Relaxed structures: MoTeSe on Mo0.75W0.25Se2

In the stack, the two sheets are strained by up to about 3% to share a cell.

The stack (Mo48Se83Te27W7), relaxed in r2SCAN+rVV10:
165
Lattice="17.6471 0 0 -8.8235 15.2828 0 0 0 24.3028" pbc="T T F"
Se 3.783 0.728 7.012
Se 12.604 0.726 7.012
Se 0.629 1.821 7.011
Se 9.454 1.82 7.009
Se 6.302 2.909 7.011
Se 15.128 2.911 7.011
Se 3.151 4.003 7.009
Se 11.973 4.004 7.012
Se -0.001 5.092 7.011
Se 8.826 5.095 7.012
Se -3.151 6.186 7.009
Se 5.671 6.187 7.011
Se 2.523 7.278 7.01
Se 11.344 7.276 7.011
Se -0.632 8.37 7.01
Se 8.193 8.369 7.009
Se -3.78 9.461 7.011
Se 5.041 9.459 7.011
Se 1.891 10.553 7.008
Se 10.713 10.554 7.012
Se -1.261 11.642 7.011
Se 7.565 11.645 7.011
Se -4.412 12.736 7.009
Se 4.41 12.738 7.011
Se -7.564 13.825 7.012
Se 1.262 13.828 7.011
Se -1.892 14.92 7.011
Se 6.933 14.919 7.009
Mo 8.824 0.006 8.662
Mo 17.641 -0.001 8.663
W 5.672 1.093 8.663
Mo 14.5 1.087 8.663
Mo 2.524 2.189 8.662
Mo 11.338 2.182 8.663
W -0.629 3.274 8.663
Mo 8.197 3.271 8.663
Mo 5.037 4.366 8.662
Mo 13.868 4.371 8.662
Mo 1.896 5.454 8.66
W 10.715 5.458 8.663
Mo -1.266 6.547 8.66
Mo 7.566 6.556 8.662
Mo -4.408 7.635 8.661
W 4.413 7.643 8.66
Mo 1.262 8.739 8.658
Mo 10.079 8.732 8.663
W -1.891 9.824 8.66
Mo 6.937 9.821 8.662
Mo -5.041 10.921 8.662
Mo 3.775 10.916 8.66
Mo 0.633 12.004 8.66
W 9.454 12.008 8.664
Mo -2.528 13.098 8.662
Mo 6.304 13.106 8.663
Mo -5.669 14.187 8.663
W 3.15 14.191 8.662
Se 3.785 0.729 10.316
Se 12.603 0.727 10.316
Se 0.632 1.821 10.314
Se 9.452 1.819 10.32
Se 6.303 2.911 10.316
Se 15.129 2.91 10.314
Se 3.156 4.004 10.314
Se 11.974 4.002 10.317
Se 0.003 5.091 10.309
Se 8.827 5.095 10.318
Se -3.15 6.182 10.314
Se 5.673 6.191 10.313
Se 2.525 7.28 10.307
Se 11.345 7.273 10.315
Se -0.631 8.368 10.306
Se 8.194 8.371 10.318
Se -3.781 9.456 10.311
Se 5.04 9.462 10.31
Se 1.887 10.554 10.309
Se 10.712 10.552 10.316
Se -1.264 11.64 10.309
Se 7.564 11.646 10.315
Se -4.413 12.734 10.317
Se 4.407 12.74 10.313
Se -7.564 13.826 10.316
Se 1.258 13.829 10.312
Se -1.893 14.92 10.315
Se 6.933 14.92 10.318
Se 2.27 0.17 13.832
Se 8.156 0.172 13.832
Se 14.035 0.17 13.832
Se -0.673 1.868 13.833
Se 5.212 1.867 13.832
Se 11.095 1.869 13.831
Se 2.268 3.565 13.836
Se 8.153 3.565 13.831
Se 14.033 3.568 13.833
Se -0.675 5.266 13.838
Se 5.21 5.261 13.835
Se 11.092 5.265 13.831
Se -3.614 6.965 13.836
Se 2.269 6.96 13.841
Se 8.153 6.96 13.832
Se -0.671 8.663 13.842
Se 5.213 8.656 13.837
Se 11.094 8.661 13.833
Se -3.611 10.363 13.836
Se 2.273 10.358 13.841
Se 8.154 10.356 13.832
Se -6.552 12.058 13.832
Se -0.667 12.059 13.838
Se 5.214 12.054 13.835
Se -3.61 13.757 13.833
Se 2.274 13.755 13.835
Se 8.153 13.754 13.832
Mo 0.31 0.17 15.449
Mo 6.193 0.17 15.45
Mo 12.076 0.171 15.45
Mo 3.251 1.867 15.45
Mo 9.134 1.868 15.45
Mo 15.015 1.869 15.45
Mo 6.192 3.565 15.45
Mo 12.074 3.567 15.45
Mo 9.133 5.264 15.45
Mo 9.133 8.66 15.449
Mo -5.573 10.359 15.45
Mo 9.134 12.057 15.449
Mo -5.572 13.755 15.449
Mo 6.193 13.755 15.449
Mo 0.309 3.566 15.45
Mo -2.633 5.265 15.451
Mo 3.251 5.263 15.451
Mo 0.309 6.962 15.452
Mo 6.192 6.961 15.451
Mo 12.073 6.963 15.45
Mo -2.632 8.662 15.452
Mo 3.252 8.659 15.452
Mo 0.311 10.359 15.452
Mo 6.193 10.358 15.45
Mo -2.631 12.058 15.451
Mo 3.253 12.057 15.451
Mo 0.312 13.756 15.451
Te 2.271 0.17 17.313
Te 8.153 0.17 17.313
Te 14.036 0.17 17.313
Te -0.67 1.868 17.312
Te 5.212 1.868 17.312
Te 11.095 1.868 17.312
Te 2.271 3.566 17.312
Te 8.153 3.566 17.312
Te 14.036 3.566 17.312
Te -0.67 5.264 17.313
Te 5.212 5.264 17.313
Te 11.094 5.264 17.313
Te -3.611 6.962 17.313
Te 2.271 6.962 17.313
Te 8.153 6.962 17.313
Te -0.67 8.66 17.313
Te 5.212 8.66 17.313
Te 11.095 8.66 17.312
Te -3.611 10.358 17.313
Te 2.271 10.358 17.313
Te 8.153 10.358 17.313
Te -6.553 12.057 17.312
Te -0.67 12.057 17.313
Te 5.212 12.057 17.313
Te -3.611 13.754 17.312
Te 2.271 13.754 17.313
Te 8.153 13.755 17.312
